Relaxed structures from a DFT study of Ga on Ge's site at the coherent twin boundary on (111) in Ge (Fd-3m)

They can include metastable forms, forms that only their symmetry keeps from distorting, and reference structures, such as a clean host or a free molecule. Many lattices were held, and may come from another functional. Learned potentials proposed many of the starting structures, and made any amorphous part.

A periodic cell with the fault and a point defect at one site (1 Ga and 239 Ge atoms), relaxed in r2SCAN:
240
Lattice="12.0491 -6.9566 0 0 13.9131 0 0 0 32.8123" pbc="T T T"
Ge 0.001 0 0.002
Ge 4.016 0 0.001
Ge 2.008 3.478 0.002
Ge 10.04 -3.478 2.442
Ge 6.026 3.479 2.442
Ge 2.008 10.433 2.441
Ge 6.023 -3.476 2.453
Ge 0.009 0.005 2.459
Ge 4.008 0.005 2.459
Ge 8.03 0.001 2.453
Ge 2.009 3.468 2.459
Ge 10.043 3.48 2.453
Ge 0.001 6.954 2.453
Ge 4.016 6.953 2.453
Ge 8.036 6.957 2.453
Ge 8.033 -4.635 3.269
Ge 12.037 -4.631 3.284
Ge 6.019 -1.156 3.274
Ge 10.038 -1.161 3.269
Ge 4.029 2.326 3.284
Ge 8.033 2.322 3.269
Ge 2.008 5.79 3.274
Ge 6.028 5.796 3.269
Ge 10.047 5.8 3.274
Ge 0.003 9.274 3.269
Ge 4.014 9.273 3.269
Ge 2.008 12.739 3.284
Ge 6.014 -1.153 5.731
Ge 10.038 -1.155 5.725
Ge 2.009 -1.132 5.731
Ge 0.024 2.305 5.73
Ge 3.992 2.305 5.731
Ge 8.038 2.32 5.725
Ge 12.047 2.314 5.725
Ge 2.008 5.785 5.731
Ge 6.028 5.801 5.725
Ge 10.051 5.803 5.731
Ge 4.019 9.27 5.725
Ge 8.027 9.276 5.725
Ge 10.046 -5.778 6.532
Ge 8.027 -2.316 6.54
Ge 12.035 -2.333 6.533
Ge 6.019 1.178 6.533
Ge 10.041 1.159 6.542
Ge 4.03 4.624 6.533
Ge 8.038 4.641 6.54
Ge 2.008 8.11 6.54
Ge 6.025 8.116 6.542
Ge 0.019 11.589 6.533
Ge 3.998 11.589 6.533
Ga 2.008 1.159 6.552
Ge 10.051 -5.791 9.013
Ge 4.006 -2.313 9.013
Ge 8.031 -2.318 9.018
Ge 2.008 1.159 8.997
Ge 6.015 1.166 9.013
Ge 10.041 1.159 9.02
Ge -0.001 4.626 9.013
Ge 4.017 4.626 9.013
Ge 8.034 4.638 9.018
Ge 2.008 8.114 9.018
Ge 6.025 8.116 9.02
Ge 0.011 11.6 9.013
Ge 8.038 -4.639 9.84
Ge 6.02 -1.157 9.835
Ge 10.045 -1.163 9.84
Ge 8.028 2.317 9.84
Ge 2.008 5.792 9.835
Ge 6.021 5.794 9.84
Ge 10.046 5.8 9.835
Ge 0.001 9.28 9.84
Ge 4.015 9.28 9.84
Ge 2.008 -1.14 9.856
Ge 0.017 2.309 9.856
Ge 4 2.309 9.856
Ge 8.033 -4.636 12.296
Ge 12.043 -4.634 12.304
Ge 6.022 -1.158 12.291
Ge 10.04 -1.16 12.296
Ge 4.023 2.323 12.303
Ge 8.032 2.32 12.296
Ge 2.008 5.794 12.291
Ge 6.026 5.796 12.296
Ge 10.044 5.799 12.291
Ge 0.001 9.275 12.296
Ge 4.015 9.275 12.296
Ge 2.008 12.746 12.304
Ge 6.024 -3.477 13.114
Ge 10.038 -3.477 13.124
Ge 0.001 0.001 13.118
Ge 4.015 0.001 13.118
Ge 8.031 0 13.114
Ge 2.008 3.477 13.118
Ge 6.027 3.48 13.124
Ge 10.042 3.48 13.114
Ge 0.001 6.955 13.114
Ge 4.016 6.955 13.114
Ge 8.034 6.957 13.114
Ge 2.008 10.431 13.124
Ge 6.024 -3.478 15.572
Ge 10.038 -3.476 15.579
Ge -0.001 0 15.574
Ge 4.017 -0.001 15.574
Ge 8.032 0 15.572
Ge 2.008 3.479 15.574
Ge 6.028 3.48 15.579
Ge 10.042 3.479 15.572
Ge 0 6.956 15.572
Ge 4.016 6.956 15.572
Ge 8.034 6.957 15.572
Ge 2.008 10.431 15.579
Ge 10.041 -5.797 16.395
Ge 4.016 -2.319 16.396
Ge 8.03 -2.317 16.397
Ge 2.008 1.159 16.394
Ge 6.025 1.16 16.395
Ge 10.041 1.16 16.392
Ge 0 4.638 16.395
Ge 4.017 4.638 16.395
Ge 8.036 4.639 16.397
Ge 2.008 8.113 16.397
Ge 6.025 8.116 16.392
Ge 0 11.594 16.395
Ge 10.041 -5.797 18.852
Ge 4.017 -2.319 18.852
Ge 8.031 -2.318 18.854
Ge 2.008 1.159 18.851
Ge 6.025 1.159 18.852
Ge 10.041 1.159 18.85
Ge 0 4.638 18.852
Ge 4.017 4.638 18.852
Ge 8.035 4.639 18.854
Ge 2.008 8.114 18.854
Ge 6.025 8.116 18.85
Ge 0 11.594 18.852
Ge 8.033 -4.637 19.672
Ge 2.008 -1.16 19.671
Ge 6.024 -1.159 19.674
Ge 10.041 -1.159 19.672
Ge 0 2.319 19.671
Ge 4.017 2.319 19.671
Ge 8.034 2.319 19.672
Ge 2.008 5.796 19.674
Ge 6.025 5.797 19.672
Ge 10.042 5.798 19.674
Ge 0 9.275 19.672
Ge 4.017 9.275 19.672
Ge 8.033 -4.638 22.126
Ge 2.009 -1.16 22.126
Ge 6.024 -1.159 22.128
Ge 10.041 -1.159 22.126
Ge 0 2.319 22.126
Ge 4.017 2.319 22.126
Ge 8.033 2.319 22.126
Ge 2.009 5.797 22.128
Ge 6.025 5.797 22.126
Ge 10.042 5.797 22.128
Ge 0 9.275 22.126
Ge 4.017 9.275 22.126
Ge 6.025 -3.478 22.952
Ge 10.041 -3.478 22.952
Ge 0.001 0 22.952
Ge 4.016 0 22.952
Ge 8.033 0 22.952
Ge 2.009 3.477 22.952
Ge 6.025 3.478 22.952
Ge 10.042 3.478 22.952
Ge 0 6.956 22.952
Ge 4.017 6.956 22.952
Ge 8.033 6.957 22.952
Ge 2.009 10.435 22.952
Ge 6.025 -3.478 25.429
Ge 10.041 -3.478 25.429
Ge 0.001 0 25.428
Ge 4.016 0 25.429
Ge 8.033 0 25.429
Ge 2.009 3.477 25.429
Ge 6.025 3.478 25.429
Ge 10.041 3.478 25.429
Ge 0 6.957 25.429
Ge 4.017 6.957 25.429
Ge 8.033 6.957 25.429
Ge 2.009 10.435 25.429
Ge 8.033 -4.638 26.255
Ge 2.009 -1.159 26.255
Ge 6.024 -1.159 26.253
Ge 10.041 -1.159 26.255
Ge 0.001 2.319 26.255
Ge 4.017 2.319 26.255
Ge 8.033 2.319 26.255
Ge 2.009 5.796 26.253
Ge 6.025 5.797 26.255
Ge 10.042 5.798 26.253
Ge 0 9.275 26.255
Ge 4.017 9.275 26.255
Ge 8.033 -4.638 28.709
Ge 2.009 -1.159 28.709
Ge 6.024 -1.159 28.706
Ge 10.041 -1.16 28.71
Ge 0.001 2.319 28.709
Ge 4.016 2.319 28.709
Ge 8.033 2.319 28.709
Ge 2.009 5.795 28.706
Ge 6.025 5.797 28.709
Ge 10.043 5.798 28.706
Ge 0.001 9.275 28.709
Ge 4.017 9.275 28.709
Ge 10.042 -5.797 29.529
Ge 4.017 -2.318 29.529
Ge 8.031 -2.318 29.526
Ge 2.009 1.159 29.532
Ge 6.025 1.159 29.529
Ge 10.041 1.159 29.53
Ge 0.001 4.637 29.529
Ge 4.016 4.637 29.529
Ge 8.035 4.639 29.526
Ge 2.009 8.113 29.526
Ge 6.025 8.116 29.53
Ge 0 11.595 29.529
Ge 10.043 -5.797 31.987
Ge 4.016 -2.318 31.986
Ge 8.029 -2.317 31.982
Ge 2.009 1.159 31.99
Ge 6.023 1.16 31.986
Ge 10.041 1.159 31.988
Ge 0.001 4.636 31.987
Ge 4.016 4.636 31.987
Ge 8.037 4.64 31.982
Ge 2.008 8.112 31.982
Ge 6.025 8.116 31.988
Ge 0.002 11.596 31.987
Ge 6.023 -3.477 32.807
Ge 10.036 -3.476 32.8
Ge 8.031 0.001 32.807
Ge 6.03 3.481 32.8
Ge 10.043 3.479 32.807
Ge 0 6.954 32.807
Ge 4.016 6.954 32.807
Ge 8.035 6.957 32.807
Ge 2.009 10.429 32.8

A periodic cell with the fault and a point defect at one site (1 Ga and 239 Ge atoms), relaxed in r2SCAN:
240
Lattice="12.0491 -6.9566 0 0 13.9131 0 0 0 32.8123" pbc="T T T"
Ge 0.002 0.002 -0.003
Ge 8.032 0.001 -0.002
Ge 4.017 6.955 -0.002
Ge 4.018 0.021 2.442
Ge 2.027 3.469 2.442
Ge 6.009 3.469 2.442
Ge 6.025 -3.472 2.454
Ge 10.048 -3.48 2.454
Ge 0.005 0.003 2.456
Ge 8.031 0.003 2.456
Ge 10.037 3.477 2.454
Ge 0.006 6.954 2.454
Ge 4.018 6.954 2.456
Ge 8.029 6.954 2.454
Ge 2.01 10.442 2.454
Ge 8.034 -4.637 3.267
Ge 2.018 -1.152 3.275
Ge 6.018 -1.152 3.275
Ge 10.042 -1.159 3.27
Ge 0.011 2.324 3.275
Ge 4.018 2.32 3.297
Ge 8.025 2.323 3.275
Ge 2.011 5.788 3.276
Ge 6.024 5.788 3.276
Ge 10.043 5.798 3.27
Ge 0.001 9.276 3.267
Ge 4.018 9.276 3.27
Ge 8.034 -4.637 5.722
Ge 10.049 -1.162 5.727
Ge 1.997 -1.144 5.734
Ge 6.039 -1.145 5.734
Ge 0.007 2.302 5.734
Ga 4.02 2.321 5.721
Ge 8.029 2.301 5.734
Ge 2.028 5.803 5.734
Ge 6.007 5.803 5.734
Ge 10.036 5.794 5.726
Ge 0.002 9.277 5.722
Ge 4.018 9.284 5.727
Ge 4.018 -2.305 6.538
Ge 8.037 -2.323 6.54
Ge 2.033 1.174 6.537
Ge 6.005 1.172 6.538
Ge 10.049 1.16 6.54
Ge 0.012 4.632 6.538
Ge 4.018 4.614 6.538
Ge 8.023 4.632 6.538
Ge 12.047 4.634 6.54
Ge 2.007 8.123 6.541
Ge 6.029 8.122 6.54
Ge 10.036 8.117 6.54
Ge 10.042 -5.796 9.018
Ge 4.017 -2.315 9.017
Ge 8.033 -2.319 9.018
Ge 2 1.155 9.006
Ge 6.034 1.154 9.007
Ge 10.042 1.16 9.018
Ge 0.004 4.637 9.017
Ge 4.017 4.649 9.007
Ge 8.03 4.636 9.017
Ge 2.009 8.116 9.019
Ge 6.026 8.116 9.018
Ge 0.001 11.595 9.018
Ge 8.034 -4.638 9.844
Ge 2.008 -1.155 9.846
Ge 6.026 -1.156 9.847
Ge 10.044 -1.16 9.841
Ge 0.003 2.317 9.846
Ge 4.017 2.319 9.827
Ge 8.031 2.317 9.847
Ge 2.012 5.797 9.847
Ge 6.022 5.796 9.847
Ge 10.039 5.796 9.841
Ge 0.001 9.276 9.844
Ge 4.017 9.278 9.841
Ge 8.033 -4.638 12.298
Ge 12.047 -4.636 12.299
Ge 6.024 -1.162 12.299
Ge 10.04 -1.159 12.297
Ge 4.016 2.319 12.282
Ge 8.034 2.32 12.299
Ge 2.006 5.798 12.299
Ge 6.027 5.797 12.299
Ge 10.041 5.797 12.296
Ge 0 9.276 12.298
Ge 4.016 9.275 12.297
Ge 2.009 12.752 12.299
Ge 10.04 -3.478 13.119
Ge 0 0 13.116
Ge 4.016 0.003 13.115
Ge 8.032 0 13.117
Ge 12.048 0 13.119
Ge 2.011 3.477 13.115
Ge 6.022 3.476 13.115
Ge 10.041 3.479 13.119
Ge 4.016 6.956 13.117
Ge 8.034 6.956 13.119
Ge 2.008 10.434 13.119
Ge 6.024 10.433 13.119
Ge 10.039 -3.478 15.575
Ge -0.001 0 15.574
Ge 4.016 0 15.572
Ge 8.032 -0.001 15.574
Ge 12.047 0 15.576
Ge 2.008 3.478 15.572
Ge 6.023 3.477 15.572
Ge 10.041 3.478 15.575
Ge 4.015 6.956 15.574
Ge 8.033 6.956 15.576
Ge 2.008 10.433 15.576
Ge 6.024 10.433 15.576
Ge 10.041 -5.797 16.395
Ge 4.016 -2.319 16.394
Ge 8.031 -2.319 16.396
Ge 2.007 1.159 16.394
Ge 6.023 1.159 16.394
Ge 10.039 1.159 16.396
Ge -0.001 4.637 16.394
Ge 4.015 4.637 16.394
Ge 8.031 4.637 16.394
Ge 2.007 8.115 16.396
Ge 6.024 8.115 16.396
Ge 0 11.594 16.396
Ge 10.04 -5.798 18.852
Ge 4.015 -2.319 18.851
Ge 8.031 -2.319 18.853
Ge 2.007 1.159 18.851
Ge 6.023 1.159 18.852
Ge 10.039 1.159 18.853
Ge -0.001 4.637 18.851
Ge 4.015 4.637 18.852
Ge 8.031 4.637 18.851
Ge 2.007 8.115 18.853
Ge 6.023 8.115 18.853
Ge -0.001 11.594 18.852
Ge 8.032 -4.638 19.672
Ge 2.008 -1.16 19.672
Ge 6.023 -1.16 19.672
Ge 10.04 -1.16 19.672
Ge -0.001 2.319 19.672
Ge 4.015 2.318 19.672
Ge 8.031 2.319 19.672
Ge 2.007 5.796 19.672
Ge 6.024 5.796 19.672
Ge 10.039 5.796 19.672
Ge -0.001 9.275 19.672
Ge 4.015 9.275 19.672
Ge 8.032 -4.638 22.126
Ge 2.008 -1.16 22.126
Ge 6.023 -1.16 22.126
Ge 10.04 -1.16 22.126
Ge 0 2.319 22.126
Ge 4.015 2.318 22.127
Ge 8.032 2.319 22.126
Ge 2.007 5.796 22.126
Ge 6.024 5.796 22.126
Ge 10.04 5.797 22.126
Ge -0.001 9.275 22.126
Ge 4.016 9.275 22.126
Ge -0.001 0 22.95
Ge 6.024 -3.479 22.952
Ge 10.04 -3.479 22.951
Ge 4.016 0 22.953
Ge 8.032 0 22.95
Ge 2.007 3.478 22.953
Ge 6.023 3.478 22.953
Ge 10.04 3.478 22.951
Ge -0.001 6.956 22.952
Ge 4.016 6.956 22.95
Ge 8.032 6.956 22.951
Ge 2.007 10.434 22.951
Ge 6.024 -3.479 25.429
Ge 10.04 -3.478 25.429
Ge 0 0 25.427
Ge 4.016 0 25.43
Ge 8.032 0 25.427
Ge 2.008 3.478 25.43
Ge 6.024 3.478 25.43
Ge 10.041 3.478 25.429
Ge 0 6.956 25.429
Ge 4.016 6.956 25.427
Ge 8.032 6.956 25.429
Ge 2.008 10.435 25.429
Ge 8.032 -4.638 26.255
Ge 2.007 -1.16 26.254
Ge 6.025 -1.16 26.254
Ge 10.039 -1.159 26.252
Ge -0.001 2.318 26.254
Ge 4.016 2.319 26.256
Ge 8.033 2.318 26.254
Ge 2.008 5.797 26.254
Ge 6.024 5.797 26.254
Ge 10.042 5.798 26.252
Ge 0 9.275 26.255
Ge 4.016 9.274 26.252
Ge 8.033 -4.638 28.71
Ge 2.008 -1.159 28.708
Ge 6.025 -1.159 28.708
Ge 10.039 -1.158 28.706
Ge 0 2.319 28.708
Ge 4.017 2.319 28.711
Ge 8.033 2.319 28.708
Ge 2.008 5.798 28.709
Ge 6.025 5.797 28.708
Ge 10.043 5.799 28.706
Ge 0 9.276 28.71
Ge 4.016 9.273 28.706
Ge 10.041 -5.797 29.53
Ge 8.033 -2.319 29.53
Ge 12.046 -2.317 29.524
Ge 2.008 1.159 29.53
Ge 6.026 1.159 29.53
Ge 10.041 1.16 29.53
Ge 4.017 4.639 29.53
Ge 8.036 4.64 29.524
Ge 2.008 8.116 29.53
Ge 6.025 8.116 29.53
Ge 0 11.595 29.53
Ge 4.017 11.591 29.524
Ge 10.042 -5.796 31.988
Ge 8.033 -2.318 31.988
Ge 12.047 -2.317 31.979
Ge 2.011 1.161 31.987
Ge 6.024 1.161 31.987
Ge 10.041 1.16 31.988
Ge 4.017 4.636 31.987
Ge 8.036 4.64 31.979
Ge 2.009 8.116 31.988
Ge 6.025 8.116 31.988
Ge 0.001 11.596 31.988
Ge 4.017 11.592 31.979
Ge 6.024 -3.478 32.808
Ge 10.042 -3.477 32.807
Ge 4.017 -0.007 32.803
Ge 2.002 3.483 32.803
Ge 6.032 3.483 32.803
Ge 10.041 3.48 32.807
Ge 0 6.956 32.808
Ge 8.034 6.956 32.807
Ge 2.01 10.436 32.808

A periodic cell with the fault and a point defect at one site (1 Ga and 239 Ge atoms), relaxed in r2SCAN:
240
Lattice="12.0491 -6.9566 0 0 13.9131 0 0 0 32.8123" pbc="T T T"
Ge 0.005 0.003 -0.003
Ge 4.017 -0.016 0.007
Ge 8.028 0.003 -0.003
Ge 1.995 3.486 0.007
Ge 6.038 3.486 0.007
Ge 4.017 6.95 -0.003
Ge 10.037 -3.478 2.452
Ge 0.01 0.005 2.457
Ge 4.017 0.027 2.456
Ge 8.023 0.005 2.457
Ge 12.047 0.004 2.453
Ge 2.032 3.465 2.456
Ge 6.002 3.465 2.456
Ge 10.046 3.479 2.453
Ge 4.017 6.945 2.457
Ge 8.036 6.961 2.452
Ge 2.006 10.431 2.453
Ge 6.027 10.43 2.452
Ge 8.033 -4.638 3.263
Ge 2.027 -1.163 3.254
Ge 6.007 -1.163 3.254
Ge 10.036 -1.156 3.262
Ge 0.006 2.336 3.254
Ga 4.018 2.319 3.263
Ge 8.027 2.337 3.254
Ge 1.996 5.783 3.254
Ge 6.037 5.783 3.254
Ge 10.046 5.8 3.262
Ge 0 9.275 3.263
Ge 4.017 9.269 3.262
Ge 8.033 -4.638 5.718
Ge 10.042 -1.16 5.718
Ge 2.01 -1.149 5.713
Ge 6.023 -1.149 5.713
Ge 0.01 2.315 5.712
Ge 4.016 2.319 5.689
Ge 8.023 2.315 5.713
Ge 2.017 5.791 5.712
Ge 6.016 5.791 5.713
Ge 10.04 5.797 5.718
Ge 0 9.276 5.718
Ge 4.017 9.277 5.718
Ge 10.046 -5.794 6.538
Ge 4.016 -2.314 6.538
Ge 8.028 -2.316 6.538
Ge 10.036 1.162 6.538
Ge 0.005 4.635 6.538
Ge 8.028 4.635 6.538
Ge 2.009 8.11 6.538
Ge 6.025 8.11 6.538
Ge 0.005 11.597 6.538
Ge 2.026 1.169 6.551
Ge 6.007 1.169 6.552
Ge 4.016 4.617 6.552
Ge 10.042 -5.797 9.016
Ge 4.017 -2.318 9.016
Ge 8.032 -2.318 9.016
Ge 2.003 1.156 9.023
Ge 6.03 1.156 9.023
Ge 10.04 1.16 9.016
Ge 0.001 4.637 9.016
Ge 4.016 4.644 9.023
Ge 8.032 4.637 9.016
Ge 2.008 8.115 9.016
Ge 6.025 8.115 9.016
Ge 0.001 11.595 9.016
Ge 8.033 -4.638 9.841
Ge 2.008 -1.161 9.847
Ge 6.025 -1.161 9.847
Ge 10.042 -1.16 9.841
Ge -0.001 2.319 9.847
Ge 4.016 2.319 9.84
Ge 8.034 2.319 9.847
Ge 2.007 5.798 9.847
Ge 6.025 5.798 9.847
Ge 10.04 5.797 9.841
Ge 0 9.276 9.841
Ge 4.017 9.276 9.841
Ge 8.033 -4.638 12.296
Ge 12.048 -4.636 12.3
Ge 6.024 -1.161 12.3
Ge 10.041 -1.159 12.296
Ge 4.016 2.319 12.293
Ge 8.034 2.32 12.3
Ge 2.006 5.798 12.3
Ge 6.027 5.798 12.3
Ge 10.041 5.797 12.296
Ge 0 9.276 12.296
Ge 4.017 9.275 12.296
Ge 2.009 12.752 12.3
Ge 6.025 -3.48 13.119
Ge 10.04 -3.477 13.119
Ge 0 0 13.117
Ge 4.016 0.001 13.117
Ge 8.033 0 13.117
Ge 2.009 3.478 13.117
Ge 6.024 3.478 13.117
Ge 10.042 3.479 13.119
Ge -0.001 6.957 13.119
Ge 4.017 6.957 13.117
Ge 8.034 6.957 13.119
Ge 2.008 10.434 13.119
Ge 6.025 -3.479 15.576
Ge 10.04 -3.478 15.576
Ge 0 0 15.575
Ge 4.017 0 15.574
Ge 8.033 0 15.575
Ge 2.008 3.478 15.574
Ge 6.025 3.478 15.574
Ge 10.042 3.479 15.576
Ge -0.001 6.957 15.576
Ge 4.016 6.957 15.575
Ge 8.034 6.957 15.576
Ge 2.008 10.434 15.576
Ge 10.041 -5.797 16.396
Ge 4.016 -2.319 16.395
Ge 8.032 -2.318 16.397
Ge 2.008 1.16 16.395
Ge 6.025 1.16 16.396
Ge 10.041 1.16 16.397
Ge 0 4.638 16.395
Ge 4.016 4.638 16.395
Ge 8.033 4.638 16.395
Ge 2.008 8.116 16.396
Ge 6.025 8.116 16.396
Ge 0 11.595 16.396
Ge 10.041 -5.797 18.853
Ge 4.016 -2.319 18.852
Ge 8.032 -2.319 18.853
Ge 2.008 1.159 18.852
Ge 6.025 1.159 18.853
Ge 10.041 1.16 18.853
Ge 0 4.638 18.852
Ge 4.016 4.638 18.852
Ge 8.033 4.638 18.852
Ge 2.008 8.116 18.853
Ge 6.025 8.116 18.853
Ge 0 11.594 18.853
Ge 8.033 -4.638 19.673
Ge 2.009 -1.159 19.673
Ge 6.024 -1.159 19.673
Ge 10.041 -1.159 19.673
Ge 0 2.319 19.673
Ge 4.016 2.319 19.673
Ge 8.033 2.319 19.673
Ge 2.008 5.797 19.673
Ge 6.025 5.797 19.673
Ge 10.041 5.797 19.673
Ge 0 9.275 19.673
Ge 4.016 9.276 19.673
Ge 8.033 -4.638 22.128
Ge 2.009 -1.16 22.127
Ge 6.024 -1.16 22.127
Ge 10.041 -1.16 22.128
Ge 0 2.319 22.127
Ge 4.016 2.319 22.127
Ge 8.032 2.319 22.127
Ge 2.008 5.796 22.127
Ge 6.025 5.796 22.127
Ge 10.041 5.797 22.128
Ge 0 9.275 22.128
Ge 4.016 9.275 22.128
Ge 6.025 -3.478 22.953
Ge 10.041 -3.479 22.953
Ge 0.001 0 22.951
Ge 4.016 0 22.954
Ge 8.032 0 22.951
Ge 2.008 3.478 22.953
Ge 6.024 3.478 22.953
Ge 10.041 3.478 22.953
Ge 0 6.956 22.953
Ge 4.016 6.956 22.951
Ge 8.033 6.956 22.953
Ge 2.008 10.435 22.953
Ge 6.025 -3.478 25.431
Ge 10.041 -3.478 25.431
Ge 0.002 0.001 25.427
Ge 4.017 0 25.431
Ge 8.031 0.001 25.427
Ge 2.009 3.478 25.431
Ge 6.024 3.478 25.431
Ge 10.041 3.478 25.431
Ge 0 6.956 25.431
Ge 4.017 6.955 25.427
Ge 8.033 6.956 25.431
Ge 2.008 10.435 25.431
Ge 8.033 -4.638 26.256
Ge 2.008 -1.159 26.256
Ge 6.025 -1.159 26.256
Ge 10.039 -1.158 26.253
Ge 0.001 2.318 26.256
Ge 4.017 2.319 26.258
Ge 8.033 2.318 26.256
Ge 2.009 5.797 26.256
Ge 6.024 5.797 26.256
Ge 10.044 5.798 26.252
Ge 0 9.275 26.256
Ge 4.017 9.272 26.253
Ge 8.033 -4.638 28.712
Ge 2.01 -1.158 28.71
Ge 6.024 -1.158 28.71
Ge 10.037 -1.157 28.706
Ge 0.002 2.319 28.71
Ge 4.017 2.319 28.713
Ge 8.031 2.319 28.71
Ge 2.009 5.795 28.71
Ge 6.024 5.795 28.71
Ge 10.045 5.799 28.706
Ge 0 9.275 28.712
Ge 4.017 9.271 28.706
Ge 10.043 -5.796 29.531
Ge 8.032 -2.318 29.531
Ge 12.045 -2.316 29.523
Ge 2.009 1.16 29.537
Ge 6.024 1.16 29.537
Ge 10.04 1.16 29.531
Ge 4.017 4.637 29.537
Ge 8.038 4.641 29.523
Ge 2.008 8.114 29.531
Ge 6.025 8.114 29.531
Ge 0.002 11.595 29.531
Ge 4.017 11.588 29.523
Ge 10.044 -5.796 31.989
Ge 8.031 -2.317 31.989
Ge 2.017 1.164 31.995
Ge 6.017 1.164 31.995
Ge 10.039 1.16 31.989
Ge -0.001 4.638 31.977
Ge 4.017 4.628 31.995
Ge 8.034 4.638 31.977
Ge 2.009 8.113 31.989
Ge 6.024 8.113 31.989
Ge 0.002 11.596 31.989
Ge 4.017 11.592 31.977
Ge 10.042 -3.475 32.806
Ge 12.047 -0.001 32.806
Ge 10.041 3.481 32.806
Ge 8.036 6.955 32.806
Ge 2.011 10.433 32.806
Ge 6.023 10.433 32.806
